Relaxed point defects in Zn2SiO4 (Pbca)

Each is one defect in a periodic cell, named by the atoms that it adds and removes. Nearby atoms may have rearranged, and its site needn't be the most stable one. Unless it was free, the lattice is the bulk crystal's, which may come from another functional.

Mn in place of one Si atom (MnO64Si15Zn32, atomic moments summing to 2.9 μB), loosely relaxed in r2SCAN:
112
Lattice="-6.1083 0 -9.6763 -6.1083 0 9.6763 -6.1083 10.9044 0" pbc="T T T"
Si -11.384 9.553 -8.485
Zn -9.499 7.181 -7.869
O -11.183 8.184 -7.588
O -9.747 5.299 -7.446
O -11.615 10.76 -7.406
O -7.154 2.71 -6.906
Zn -8.845 1.732 -6.618
Si -6.948 4.079 -6.009
Zn -10.099 4.749 -5.616
Zn -11.277 10.188 -5.582
O -8.241 4.378 -5.067
O -5.645 3.951 -5.033
O -9.61 9.405 -5.018
O -13.14 9.817 -5.03
O -12.681 6.927 -4.669
O -5.196 1.075 -4.62
O -8.709 1.492 -4.649
O -10.078 6.533 -4.634
Zn -7.053 0.705 -4.06
Zn -8.218 6.168 -4.09
Si -10.011 1.377 -3.674
Si -3.889 1.36 -3.692
Si -11.379 6.814 -3.694
Zn -5.769 3.7 -3.067
Zn -11.888 3.724 -3.048
Zn -9.502 9.172 -3.044
O -10.202 2.738 -2.766
O -4.083 2.715 -2.774
O -11.185 8.171 -2.777
O -3.642 0.15 -2.617
O -9.767 0.181 -2.585
O -11.613 5.6 -2.624
O -5.493 5.553 -2.548
O -8.533 5.62 -2.251
O -6.701 0.152 -2.229
O -7.146 2.711 -2.099
O -14.232 8.181 -2.069
O -8.125 8.185 -2.079
Zn -8.814 3.74 -1.831
Zn -12.552 9.177 -1.81
Zn -6.489 9.227 -1.702
Si -6.953 1.367 -1.161
Si -14.422 6.819 -1.162
Si -8.318 6.828 -1.164
Zn -3.994 0.713 -0.79
Zn -11.265 6.145 -0.794
Zn -10.114 0.719 -0.749
Zn -5.17 6.243 -0.749
O -8.249 1.078 -0.217
O -2.154 1.102 -0.195
O -11.771 1.498 -0.156
O -5.648 1.499 -0.19
O -13.114 6.508 -0.242
O -7.03 6.553 -0.206
O -15.696 6.936 -0.154
O -9.623 6.938 -0.193
O -8.682 3.947 0.14
O -2.603 3.972 0.159
O -11.288 4.348 0.176
O -5.192 4.403 0.214
O -12.678 9.418 0.167
O -16.201 9.842 0.242
O -10.078 9.842 0.203
O -6.604 9.447 0.253
Zn -13.145 4.714 0.733
Zn -7.043 4.754 0.76
Zn -14.332 10.199 0.773
Zn -8.254 10.241 0.827
Si -9.986 4.067 1.111
Si -3.896 4.098 1.148
Si -11.375 9.543 1.139
Zn -11.874 1.728 1.819
Zn -5.759 1.725 1.78
Zn -9.491 7.169 1.795
O -11.169 8.183 2.044
O -10.181 2.726 2.058
O -4.087 2.738 2.066
O -9.732 5.281 2.174
O -11.622 10.746 2.223
O -12.797 5.262 2.565
O -6.706 5.297 2.603
O -14.658 10.746 2.612
O -7.131 2.725 2.741
O -14.225 8.186 2.747
O -8.618 10.739 2.666
O -8.146 8.177 2.795
Zn -12.545 7.153 2.94
Zn -8.807 1.72 3.03
Zn -6.453 7.178 3.038
Si -6.937 4.075 3.667
Si -14.416 9.531 3.682
Si -8.345 9.521 3.73
Zn -10.092 4.667 3.984
Zn -11.27 10.208 4.058
O -8.244 4.332 4.606
O -13.12 9.813 4.63
O -5.643 3.958 4.652
O -9.643 9.391 4.722
O -10.039 6.482 4.833
O -12.698 6.918 4.889
O -8.698 1.477 5.005
O -5.2 1.075 5.063
Zn -7.052 0.685 5.623
Zn -8.234 6.122 5.568
Mn -11.32 6.865 5.992
Zn -9.536 9.201 6.722
O -11.154 8.195 7.242
O -8.592 5.629 7.417
O -6.723 0.179 7.469
O -7.15 2.745 7.618
Zn -8.845 3.744 7.865
Si -6.964 1.392 8.542

Mn in place of one Si atom (MnO64Si15Zn32, charge +2, atomic moments summing to 1 μB), relaxed in r2SCAN:
112
Lattice="-6.1083 0 -9.6763 -6.1083 0 9.6763 -6.1083 10.9044 0" pbc="T T T"
Si -11.366 9.553 -8.51
Zn -9.526 7.184 -7.867
O -11.184 8.193 -7.593
O -9.762 5.303 -7.462
O -11.597 10.769 -7.438
O -7.133 2.744 -6.894
Zn -8.823 1.733 -6.618
Si -6.967 4.109 -5.999
Zn -10.143 4.74 -5.644
Zn -11.269 10.201 -5.606
O -8.267 4.411 -5.072
O -5.675 4.06 -4.987
O -9.61 9.419 -5.007
O -13.124 9.819 -5.042
O -10.116 6.54 -4.656
O -12.704 6.948 -4.664
O -5.185 1.103 -4.632
O -8.688 1.499 -4.649
Zn -7.038 0.694 -4.066
Zn -8.318 6.139 -4.079
Si -10 1.376 -3.688
Si -3.871 1.366 -3.705
Si -11.397 6.833 -3.692
Zn -5.792 3.623 -3.075
Zn -11.871 3.726 -3.036
Zn -9.513 9.188 -3.035
O -10.2 2.726 -2.765
O -4.067 2.748 -2.813
O -11.182 8.177 -2.767
O -9.76 0.164 -2.608
O -3.626 0.169 -2.619
O -11.639 5.616 -2.622
O -5.488 5.61 -2.586
O -8.502 5.576 -2.25
O -6.709 0.154 -2.228
O -7.138 2.724 -2.055
O -8.104 8.144 -2.122
O -14.236 8.171 -2.079
Zn -8.835 3.701 -1.79
Zn -12.537 9.185 -1.795
Zn -6.533 9.243 -1.739
Si -14.444 6.822 -1.155
Si -8.311 6.8 -1.179
Si -6.94 1.357 -1.143
Zn -10.098 0.705 -0.769
Zn -3.97 0.711 -0.786
Zn -11.293 6.163 -0.788
Zn -5.176 6.159 -0.65
O -8.242 1.082 -0.203
O -2.123 1.099 -0.207
O -11.736 1.512 -0.152
O -5.628 1.482 -0.183
O -13.151 6.518 -0.213
O -7.019 6.512 -0.228
O -9.615 6.924 -0.216
O -15.745 6.966 -0.183
O -8.719 3.952 0.177
O -2.608 3.957 0.171
O -11.308 4.375 0.208
O -5.203 4.356 0.214
O -12.663 9.404 0.173
O -6.574 9.424 0.204
O -16.181 9.825 0.213
O -10.048 9.835 0.194
Zn -13.16 4.698 0.743
Zn -7.063 4.7 0.789
Zn -14.32 10.194 0.76
Zn -8.214 10.247 0.807
Si -11.349 9.556 1.129
Si -10.01 4.12 1.15
Si -3.898 4.077 1.159
Zn -9.452 7.205 1.75
Zn -11.865 1.741 1.819
Zn -5.749 1.715 1.789
O -11.143 8.193 2.043
O -4.088 2.74 2.099
O -10.201 2.818 2.182
O -9.77 5.343 2.216
O -11.604 10.747 2.219
O -12.81 5.296 2.584
O -6.702 5.297 2.606
O -14.635 10.717 2.608
O -8.581 10.755 2.64
O -7.142 2.731 2.723
Zn -12.581 7.169 2.755
O -14.244 8.144 2.793
O -8.113 8.19 2.753
Zn -8.788 1.682 3.007
Zn -6.444 7.181 3.036
Si -6.942 4.069 3.658
Si -14.412 9.517 3.699
Si -8.31 9.529 3.69
Zn -10.077 4.433 3.92
Zn -11.249 10.209 4.046
O -8.268 4.349 4.59
O -13.101 9.778 4.639
O -5.671 3.958 4.666
O -9.616 9.361 4.67
O -5.182 1.071 5.041
O -8.677 1.479 4.993
O -12.712 6.969 4.99
O -10.049 6.525 5.067
Zn -7.03 0.686 5.608
Zn -8.132 6.021 5.643
Mn -11.38 6.837 5.969
Zn -9.391 9.245 6.623
O -11.214 8.248 6.881
O -8.623 5.606 7.448
O -6.673 0.188 7.456
O -7.129 2.747 7.621
Zn -8.825 3.7 7.894
Si -6.927 1.396 8.541

Mn in place of one Si atom (MnO128Si31Zn64, charge +1, atomic moments summing to 1.9 μB), relaxed in r2SCAN:
224
Lattice="0 10.9044 -9.6763 0 -10.9044 -9.6763 -12.2166 0 -9.6763" pbc="T T T"
O -11.619 -0.146 -26.799
Zn -11.278 -0.693 -24.964
O -9.624 -1.479 -24.367
O -11.764 4.01 -24.356
O -11.308 1.096 -23.969
O -8.696 1.487 -24.02
Zn -7.045 0.687 -23.41
Si -11.378 -4.082 -23.038
Si -9.995 1.364 -23.042
Zn -9.497 -1.731 -22.397
Zn -11.891 3.652 -22.416
O -11.18 -2.731 -22.112
O -10.184 2.732 -22.13
O -11.625 -5.297 -21.968
O -3.639 0.143 -21.963
O -9.752 0.157 -21.968
O -11.623 5.575 -21.927
O -6.699 0.15 -21.576
O -8.127 -2.733 -21.432
O -7.138 2.72 -21.43
Zn -6.448 -1.731 -21.142
Zn -8.816 3.706 -21.128
Si -8.318 -4.087 -20.512
Si -6.943 1.365 -20.506
Zn -11.271 -4.754 -20.142
Zn -10.095 0.695 -20.132
Zn -3.994 0.698 -20.134
Zn -11.268 6.16 -20.052
O -7.017 -4.37 -19.573
O -8.246 1.087 -19.568
O -2.141 1.086 -19.567
O -11.754 -9.408 -19.521
O -9.62 -3.969 -19.534
O -11.748 1.488 -19.531
O -5.643 1.487 -19.528
O -9.619 6.959 -19.529
O -8.7 -6.94 -19.173
O -6.571 -1.485 -19.171
O -8.701 3.973 -19.172
O -11.296 -6.533 -19.14
O -10.068 -1.076 -19.138
O -3.966 -1.08 -19.136
O -11.307 4.37 -19.133
O -5.196 4.37 -19.134
Zn -7.043 -6.147 -18.584
Zn -8.216 -0.687 -18.567
Zn -2.125 -0.679 -18.557
Zn -7.046 4.754 -18.565
Si -9.999 -6.813 -18.201
Si -11.369 -1.355 -18.203
Si -5.268 -1.366 -18.198
Si -10.001 4.085 -18.193
Si -3.893 4.083 -18.2
Si -11.377 9.543 -18.191
Zn -11.878 -9.172 -17.552
Zn -9.477 -3.719 -17.577
Zn -3.388 -3.72 -17.563
Zn -11.879 1.735 -17.56
Zn -5.772 1.73 -17.557
Zn -9.499 7.188 -17.539
O -11.166 -2.716 -17.285
O -5.07 -2.722 -17.28
O -10.195 2.734 -17.273
O -4.089 2.735 -17.27
O -11.184 8.186 -17.276
O -10.197 -8.153 -17.25
O -9.76 -5.596 -17.125
O -3.646 -5.601 -17.128
O -5.518 -0.153 -17.125
O -11.618 -0.147 -17.128
O -9.76 5.305 -17.13
O -3.64 5.3 -17.132
O -6.702 -5.609 -16.744
O -8.581 -0.16 -16.73
O -2.464 -0.144 -16.728
O -6.702 5.301 -16.735
O -7.137 -8.176 -16.599
O -8.125 -2.728 -16.583
O -2.021 -2.715 -16.595
O -7.147 2.732 -16.594
O -1.03 2.736 -16.578
O -8.127 8.186 -16.589
Zn -8.812 -9.189 -16.322
Zn -6.437 -3.726 -16.318
Zn -0.34 -3.717 -16.3
Zn -8.826 1.729 -16.305
Zn -2.724 1.732 -16.298
Zn -6.448 7.183 -16.3
Si -6.933 -6.828 -15.68
Si -8.325 -1.374 -15.664
Si -2.216 -1.367 -15.666
Si -6.956 4.084 -15.668
Si -0.846 4.095 -15.675
Si -8.322 9.539 -15.667
Zn -10.074 -6.274 -15.342
Zn -3.982 -6.149 -15.291
Zn -11.268 -0.681 -15.299
Zn -5.168 -0.696 -15.293
Zn -4.019 4.747 -15.314
Zn -10.106 4.76 -15.292
O -5.641 -6.94 -14.696
O -8.242 -6.546 -14.735
O -2.136 -6.537 -14.727
O -9.632 -1.515 -14.684
O -3.517 -1.488 -14.689
O -7.027 -1.084 -14.725
O -0.913 -1.084 -14.73
O -11.752 3.962 -14.692
O -5.655 3.96 -14.691
O -8.257 4.368 -14.733
O -2.147 4.388 -14.743
O -7.019 9.823 -14.734
O -5.192 -9.829 -14.295
O -10.025 -4.398 -14.339
O -3.956 -4.375 -14.293
O -6.556 -3.965 -14.343
O -0.464 -3.961 -14.335
O -11.303 1.079 -14.296
O -5.192 1.079 -14.295
O -8.701 1.482 -14.334
O -2.587 1.495 -14.329
O -10.08 6.538 -14.302
O -3.988 6.533 -14.313
O -6.582 6.94 -14.33
Zn -8.138 -4.826 -13.709
Zn -2.105 -4.761 -13.728
Zn -7.043 0.702 -13.735
Zn -0.946 0.679 -13.73
Zn -8.235 6.147 -13.739
Zn -2.175 6.129 -13.739
Si -3.889 -9.548 -13.36
Mn -11.373 -4.072 -13.377
Si -5.256 -4.088 -13.36
Si -10.003 1.374 -13.36
Si -3.892 1.365 -13.357
Si -5.282 6.818 -13.358
Zn -5.756 -7.199 -12.722
Zn -9.43 -1.679 -12.723
Zn -3.385 -1.733 -12.719
Zn -11.881 3.727 -12.723
Zn -5.774 3.718 -12.721
Zn -3.402 9.17 -12.722
O -4.082 -8.196 -12.436
O -11.169 -2.668 -12.4
O -5.067 -2.739 -12.434
O -10.198 2.724 -12.437
O -4.091 2.719 -12.436
O -5.075 8.167 -12.433
O -5.527 -5.308 -12.298
O -3.644 0.149 -12.289
O -9.759 0.164 -12.279
O -5.505 5.598 -12.29
O -8.609 -5.3 -11.904
O -2.46 -5.302 -11.895
O -6.71 0.144 -11.901
O -0.589 0.146 -11.898
O -8.566 5.602 -11.903
O -2.421 5.583 -11.906
O -8.123 -2.739 -11.765
O -7.144 2.714 -11.756
O -2.003 8.149 -11.783
O -1.031 -8.176 -11.748
O -2.017 -2.735 -11.747
O -1.037 2.715 -11.748
Zn -2.72 -7.183 -11.474
Zn -6.43 -1.732 -11.465
Zn -0.336 -1.737 -11.468
Zn -8.823 3.722 -11.473
Zn -2.729 3.704 -11.458
Zn -0.39 9.217 -11.432
Si -0.839 -9.524 -10.823
Si -8.324 -4.086 -10.834
Si -2.213 -4.087 -10.825
Si -6.948 1.363 -10.831
Si -0.836 1.356 -10.826
Si -2.202 6.807 -10.839
Zn -5.163 -4.767 -10.464
Zn -3.993 0.688 -10.455
Zn -5.165 6.149 -10.458
Zn -10.099 0.714 -10.441
O -7.022 -4.383 -9.91
O -0.91 -4.374 -9.884
O -3.519 -3.969 -9.855
O -8.247 1.082 -9.888
O -2.139 1.078 -9.892
O -5.644 1.483 -9.86
O -0.901 6.528 -9.9
O -3.501 6.933 -9.868
O -2.594 -6.948 -9.501
O -6.573 -1.492 -9.5
O -0.459 -1.487 -9.493
O -10.084 -1.074 -9.462
O -3.968 -1.085 -9.455
O -2.594 3.967 -9.499
O -5.193 4.372 -9.462
O -0.474 9.42 -9.48
Zn -0.936 -6.172 -8.926
Zn -8.224 -0.7 -8.9
Zn -2.116 -0.697 -8.897
Zn -0.95 4.742 -8.88
Si -5.272 -1.367 -8.521
Si -3.896 4.088 -8.52
Zn -3.415 -3.719 -7.891
Zn -5.765 1.727 -7.892
O -5.083 -2.718 -7.595
O -4.089 2.736 -7.598
O -5.515 -0.15 -7.453
O -0.589 -5.609 -7.081
O -8.571 -0.157 -7.068
O -2.448 -0.155 -7.059
O -0.593 5.303 -7.06
O -2.033 -2.729 -6.911
O -1.035 2.736 -6.919
Zn -0.366 -3.727 -6.783
Zn -2.718 1.731 -6.632
Si -2.209 -1.367 -5.988
Si -0.837 4.086 -5.99
Zn -5.165 -0.697 -5.622
O -0.902 -1.099 -5.05
O -3.512 -1.49 -5.016
O -0.51 -3.961 -4.717
O -2.589 1.477 -4.662
Zn -0.938 0.696 -4.063
O -0.59 0.168 -2.224

Co in place of one Si atom (CoO64Si15Zn32, charge -1, atomic moments summing to 3.8 μB), loosely relaxed in r2SCAN:
112
Lattice="-6.1083 0 -9.6763 -6.1083 0 9.6763 -6.1083 10.9044 0" pbc="T T T"
Si -11.404 9.554 -8.493
Zn -9.533 7.187 -7.898
O -11.209 8.192 -7.586
O -9.73 5.308 -7.441
O -11.634 10.764 -7.415
O -7.137 2.723 -6.922
Zn -8.83 1.752 -6.624
Si -6.917 4.078 -6.003
Zn -10.058 4.757 -5.611
Zn -11.297 10.189 -5.592
O -5.605 3.924 -5.054
O -8.209 4.352 -5.048
O -9.629 9.399 -5.036
O -13.15 9.819 -5.032
O -8.711 1.49 -4.656
O -12.645 6.932 -4.677
O -5.209 1.061 -4.607
O -10.055 6.511 -4.61
Zn -7.067 0.697 -4.041
Zn -8.187 6.126 -4.018
Si -3.902 1.342 -3.68
Si -10.005 1.366 -3.67
Si -11.359 6.799 -3.689
Zn -11.882 3.711 -3.057
Zn -9.486 9.146 -3.068
Zn -5.771 3.691 -3.047
O -10.196 2.725 -2.755
O -11.17 8.151 -2.762
O -4.09 2.677 -2.739
O -3.649 0.118 -2.622
O -9.747 0.162 -2.595
O -5.58 5.494 -2.607
O -11.628 5.589 -2.62
O -6.694 0.118 -2.221
O -8.61 5.623 -2.195
O -7.174 2.657 -2.119
O -14.223 8.156 -2.075
O -8.149 8.197 -2.04
Zn -8.803 3.727 -1.803
Zn -12.555 9.144 -1.802
Zn -6.464 9.203 -1.74
Si -6.962 1.335 -1.161
Si -14.41 6.802 -1.154
Si -8.329 6.839 -1.129
Zn -5.166 6.34 -0.957
Zn -10.115 0.696 -0.764
Zn -4.003 0.694 -0.799
Zn -11.245 6.145 -0.796
O -8.255 1.055 -0.214
O -2.163 1.097 -0.208
O -11.772 1.489 -0.171
O -5.655 1.487 -0.195
O -13.095 6.519 -0.228
O -7.017 6.575 -0.208
O -15.695 6.914 -0.164
O -9.626 6.948 -0.141
O -8.646 3.958 0.167
O -2.567 3.967 0.179
O -11.26 4.357 0.187
O -5.156 4.415 0.193
O -12.686 9.419 0.172
O -6.612 9.46 0.233
O -16.212 9.834 0.245
O -10.089 9.835 0.216
Zn -6.981 4.794 0.728
Zn -13.119 4.733 0.751
Zn -14.347 10.18 0.797
Zn -8.261 10.233 0.82
Si -9.959 4.073 1.128
Si -3.881 4.115 1.14
Si -11.388 9.54 1.15
Zn -11.865 1.734 1.803
Zn -5.747 1.736 1.77
Zn -9.525 7.161 1.852
O -10.171 2.713 2.036
O -4.076 2.748 2.059
O -11.201 8.187 2.07
O -9.725 5.269 2.209
O -11.629 10.756 2.221
O -12.791 5.281 2.586
O -6.698 5.289 2.603
O -14.703 10.791 2.61
O -14.263 8.262 2.655
O -8.614 10.756 2.658
O -7.109 2.712 2.758
O -8.149 8.2 2.778
Zn -8.811 1.758 3.049
Zn -12.622 7.184 2.974
Zn -6.475 7.172 3.033
Si -6.911 4.068 3.672
Si -8.354 9.534 3.724
Si -14.443 9.561 3.657
Zn -10.058 4.734 4.058
Zn -11.283 10.209 4.059
O -5.604 3.955 4.644
O -8.199 4.305 4.632
O -13.147 9.864 4.593
O -9.651 9.417 4.711
O -9.891 6.528 4.857
O -12.882 7.092 4.886
O -8.716 1.477 5.016
O -5.201 1.08 5.073
Zn -7.058 0.702 5.62
Zn -8.176 6.124 5.609
Co -11.365 6.866 5.84
Zn -9.588 9.141 6.718
O -11.152 8.156 7.26
O -8.544 5.595 7.443
O -6.733 0.171 7.459
O -7.152 2.736 7.609
Zn -8.858 3.733 7.887
Si -6.969 1.382 8.531

Co in place of one Si atom (CoO64Si15Zn32, charge +1, atomic moments summing to 3.8 μB), relaxed in r2SCAN:
112
Lattice="-6.1083 0 -9.6763 -6.1083 0 9.6763 -6.1083 10.9044 0" pbc="T T T"
Si -11.392 9.552 -8.508
Zn -9.513 7.188 -7.87
O -11.194 8.187 -7.602
O -9.748 5.305 -7.443
O -11.626 10.764 -7.431
O -7.149 2.734 -6.893
Zn -8.831 1.724 -6.613
Si -6.949 4.096 -5.992
Zn -10.104 4.759 -5.613
Zn -11.285 10.199 -5.604
O -8.238 4.424 -5.052
O -5.655 3.984 -4.998
O -9.625 9.415 -5.023
O -13.142 9.813 -5.036
O -12.691 6.926 -4.668
O -5.195 1.085 -4.623
O -8.701 1.497 -4.643
O -10.09 6.552 -4.638
Zn -7.049 0.698 -4.064
Zn -8.245 6.208 -4.098
Si -10.011 1.373 -3.68
Si -3.883 1.356 -3.696
Si -11.388 6.825 -3.69
Zn -5.754 3.668 -3.051
Zn -9.522 9.177 -3.051
Zn -11.88 3.723 -3.041
O -10.201 2.726 -2.759
O -4.065 2.713 -2.774
O -11.2 8.178 -2.771
O -3.638 0.15 -2.62
O -9.776 0.167 -2.595
O -11.609 5.604 -2.623
O -5.349 5.534 -2.53
O -8.479 5.6 -2.271
O -6.71 0.159 -2.229
O -7.134 2.728 -2.076
O -14.253 8.178 -2.079
O -8.132 8.166 -2.107
Zn -8.82 3.731 -1.824
Zn -12.566 9.184 -1.808
Zn -6.538 9.252 -1.734
Si -6.949 1.368 -1.152
Si -14.429 6.823 -1.159
Si -8.305 6.812 -1.18
Zn -10.115 0.719 -0.758
Zn -3.99 0.705 -0.792
Zn -11.281 6.154 -0.788
Zn -5.166 6.178 -0.684
O -8.253 1.088 -0.218
O -2.151 1.106 -0.197
O -11.763 1.507 -0.153
O -5.643 1.488 -0.184
O -13.128 6.531 -0.226
O -7.014 6.531 -0.226
O -15.719 6.95 -0.17
O -9.609 6.914 -0.212
O -8.705 3.956 0.149
O -2.599 3.976 0.18
O -11.304 4.37 0.201
O -5.198 4.371 0.236
O -12.683 9.417 0.164
O -6.608 9.437 0.221
O -16.206 9.835 0.219
O -10.075 9.83 0.199
Zn -13.152 4.739 0.759
Zn -7.058 4.724 0.777
Zn -14.337 10.203 0.762
Zn -8.251 10.245 0.821
Si -9.999 4.091 1.13
Si -11.376 9.54 1.133
Si -3.891 4.086 1.168
Zn -11.872 1.74 1.82
Zn -5.745 1.71 1.786
Zn -9.482 7.179 1.763
O -11.168 8.174 2.035
O -4.08 2.734 2.089
O -10.191 2.765 2.107
O -9.738 5.302 2.2
O -11.622 10.736 2.222
O -12.786 5.29 2.598
O -6.698 5.291 2.605
O -14.67 10.743 2.599
O -7.124 2.72 2.732
O -8.616 10.735 2.661
O -14.24 8.183 2.754
O -8.143 8.168 2.782
Zn -12.562 7.177 2.919
Zn -8.8 1.712 3.019
Zn -6.452 7.175 3.035
Si -6.923 4.063 3.661
Si -14.429 9.538 3.68
Si -8.341 9.511 3.717
Zn -10.079 4.577 3.972
Zn -11.272 10.203 4.057
O -8.239 4.32 4.6
O -13.129 9.818 4.623
O -5.639 3.956 4.658
O -9.646 9.357 4.701
O -10.052 6.401 4.938
O -12.71 7.037 4.925
O -8.696 1.478 4.996
O -5.193 1.074 5.051
Zn -7.047 0.696 5.61
Zn -8.174 6.046 5.609
Co -11.333 6.839 5.993
Zn -9.504 9.21 6.681
O -11.235 8.244 7.06
O -8.574 5.613 7.437
O -6.715 0.2 7.46
O -7.142 2.758 7.627
Zn -8.837 3.729 7.895
Si -6.957 1.404 8.545

Co in place of one Si atom (CoO64Si15Zn32, charge +3), loosely relaxed in r2SCAN:
112
Lattice="-6.1083 0 -9.6763 -6.1083 0 9.6763 -6.1083 10.9044 0" pbc="T T T"
Si -11.426 9.558 -8.516
Zn -9.634 7.203 -7.845
O -11.253 8.218 -7.57
O -9.718 5.312 -7.455
O -11.658 10.778 -7.443
O -7.017 2.841 -6.709
Zn -8.762 1.804 -6.569
Si -6.922 4.298 -5.964
Zn -10.078 4.82 -5.622
Zn -11.299 10.223 -5.618
O -8.188 4.648 -5.024
O -9.649 9.418 -5.027
O -13.153 9.845 -5.01
O -5.613 4.432 -4.876
O -5.189 1.157 -4.632
O -8.689 1.532 -4.617
O -10.153 6.597 -4.626
O -12.745 6.963 -4.633
Zn -7.027 0.74 -4.039
Zn -8.393 6.296 -3.931
Si -10.013 1.342 -3.68
Si -3.846 1.354 -3.725
Si -11.444 6.84 -3.664
Zn -15.242 9.282 -3.172
Zn -9.581 9.188 -3.057
Zn -11.848 3.706 -3.046
Zn -5.752 3.495 -2.886
O -4.008 2.725 -2.812
O -10.226 2.657 -2.711
O -11.215 8.164 -2.721
O -9.765 0.095 -2.633
O -3.63 0.158 -2.636
O -11.674 5.607 -2.607
O -5.442 5.387 -2.483
O -6.732 0.097 -2.216
O -8.532 5.527 -2.184
O -7.206 2.626 -2.086
O -8.196 8.078 -2.147
O -14.24 8.162 -2.022
Zn -8.861 3.652 -1.769
Zn -12.523 9.163 -1.723
Zn -6.697 9.228 -1.748
Si -6.983 1.295 -1.126
Si -14.451 6.821 -1.09
Si -8.348 6.765 -1.13
Zn -10.137 0.658 -0.799
Zn -3.981 0.746 -0.81
Zn -11.298 6.137 -0.785
Zn -5.199 6.15 -0.679
O -8.287 1.04 -0.198
O -2.136 1.122 -0.228
O -5.659 1.476 -0.192
O -7.033 6.52 -0.204
O -9.649 6.919 -0.18
O -15.78 6.966 -0.167
O -11.745 1.506 -0.12
O -13.159 6.56 -0.085
O -8.675 3.905 0.186
O -2.584 3.961 0.178
O -11.275 4.357 0.211
O -5.188 4.359 0.235
O -12.688 9.411 0.223
O -6.627 9.424 0.187
O -16.233 9.803 0.216
O -10.061 9.878 0.163
Zn -13.115 4.577 0.752
Zn -7.048 4.707 0.831
Zn -14.382 10.177 0.764
Zn -8.242 10.295 0.817
Si -9.964 4.113 1.147
Si -11.335 9.607 1.129
Si -3.873 4.089 1.169
Zn -5.694 1.729 1.793
Zn -9.464 7.225 1.786
Zn -11.838 1.762 1.868
Zn -12.761 7.225 2.029
O -11.139 8.221 2.001
O -4.029 2.743 2.095
O -10.183 2.849 2.228
O -9.683 5.345 2.18
O -11.576 10.77 2.239
O -12.753 5.375 2.536
O -6.655 5.296 2.642
O -14.667 10.718 2.6
O -7.086 2.733 2.73
O -8.109 8.243 2.724
O -8.558 10.823 2.651
O -14.291 8.137 2.773
Zn -8.736 1.689 2.986
Zn -6.492 7.186 3.068
Si -6.848 4.05 3.684
Si -14.445 9.514 3.682
Si -8.31 9.571 3.67
Zn -9.914 4.449 3.882
Zn -11.288 10.157 4.062
O -9.619 9.356 4.643
O -13.145 9.784 4.63
O -5.556 3.944 4.665
O -8.148 4.279 4.661
O -5.185 1.045 5.039
O -8.664 1.462 4.971
O -9.934 6.301 4.965
O -12.619 7.37 5.373
Zn -7.022 0.689 5.614
Zn -8.128 5.986 5.696
Co -11.429 6.146 5.696
O -11.747 7.942 6.349
O -6.656 0.167 7.466
O -8.552 5.596 7.517
O -7.104 2.727 7.609
Zn -8.781 3.684 7.904
Si -6.917 1.388 8.547

Co in place of one Si atom (CoO64Si15Zn32, charge -3, atomic moments summing to 2.3 μB), loosely relaxed in r2SCAN:
112
Lattice="-6.1083 0 -9.6763 -6.1083 0 9.6763 -6.1083 10.9044 0" pbc="T T T"
Si -11.404 9.543 -8.493
Zn -9.514 7.174 -7.914
O -11.196 8.175 -7.6
O -9.73 5.298 -7.44
O -11.636 10.743 -7.406
O -7.15 2.713 -6.922
Zn -8.847 1.757 -6.611
Si -6.91 4.067 -6.002
Zn -10.035 4.768 -5.594
Zn -11.284 10.178 -5.582
O -5.598 3.88 -5.06
O -8.194 4.34 -5.037
O -9.619 9.377 -5.042
O -13.139 9.833 -5.016
O -12.628 6.932 -4.672
O -5.211 1.053 -4.614
O -8.716 1.501 -4.645
O -10.036 6.501 -4.585
Zn -7.067 0.714 -4.036
Zn -8.114 6.137 -3.982
Si -3.912 1.336 -3.678
Si -10.017 1.376 -3.67
Si -11.347 6.793 -3.679
Zn -11.911 3.73 -3.061
Zn -9.469 9.135 -3.077
Zn -5.782 3.699 -3.029
O -10.215 2.738 -2.76
O -11.161 8.153 -2.761
O -4.104 2.655 -2.721
O -3.662 0.107 -2.627
O -9.762 0.173 -2.596
O -5.558 5.477 -2.613
O -11.614 5.593 -2.599
O -6.694 0.117 -2.221
O -8.629 5.658 -2.161
O -7.198 2.639 -2.129
O -14.214 8.17 -2.07
O -8.182 8.231 -1.961
Zn -8.807 3.749 -1.824
Zn -12.542 9.145 -1.802
Zn -6.472 9.214 -1.754
Si -6.975 1.329 -1.159
Si -14.399 6.799 -1.177
Si -8.346 6.859 -1.068
Zn -5.178 6.421 -1.02
Zn -10.128 0.689 -0.76
Zn -4.017 0.696 -0.802
Zn -11.215 6.154 -0.77
O -13.087 6.499 -0.251
O -8.262 1.034 -0.213
O -2.179 1.089 -0.206
O -11.794 1.48 -0.181
O -5.67 1.488 -0.193
O -7.008 6.584 -0.186
O -15.674 6.883 -0.174
O -9.616 6.934 -0.047
O -8.629 3.923 0.149
O -2.573 3.97 0.165
O -11.25 4.33 0.163
O -5.163 4.396 0.199
O -12.68 9.409 0.172
O -6.608 9.465 0.233
O -10.091 9.836 0.213
O -16.212 9.833 0.251
Zn -13.109 4.72 0.739
Zn -6.976 4.802 0.719
Zn -14.346 10.157 0.8
Zn -8.265 10.206 0.822
Si -9.951 4.018 1.1
Si -3.885 4.111 1.133
Si -11.383 9.527 1.151
Zn -11.9 1.705 1.796
Zn -5.755 1.739 1.772
O -10.176 2.634 1.966
O -4.076 2.74 2.049
Zn -9.562 7.095 2.084
O -11.208 8.184 2.078
O -9.711 5.175 2.205
O -11.623 10.752 2.215
O -12.785 5.262 2.577
O -6.72 5.287 2.609
O -14.255 8.283 2.612
O -14.716 10.791 2.608
O -8.594 10.772 2.658
O -7.113 2.705 2.778
O -8.109 8.24 2.764
Zn -8.822 1.758 3.048
Zn -12.619 7.173 3.02
Zn -6.462 7.169 3.037
Si -14.437 9.554 3.647
Si -6.921 4.069 3.685
Si -8.336 9.555 3.729
Zn -10.073 4.747 4.087
Zn -11.287 10.19 4.055
O -5.598 3.963 4.64
O -9.841 6.62 4.559
O -13.152 9.9 4.58
O -8.196 4.294 4.661
O -9.633 9.454 4.714
O -12.911 7.152 4.877
O -8.731 1.487 5.017
O -5.203 1.085 5.061
Zn -8.246 6.2 5.528
Zn -7.061 0.726 5.605
Co -11.274 6.904 5.827
Zn -9.606 9.132 6.72
O -6.763 0.183 7.445
O -8.532 5.621 7.384
O -11.125 8.175 7.373
O -7.175 2.748 7.615
Zn -8.886 3.771 7.857
Si -6.995 1.386 8.526
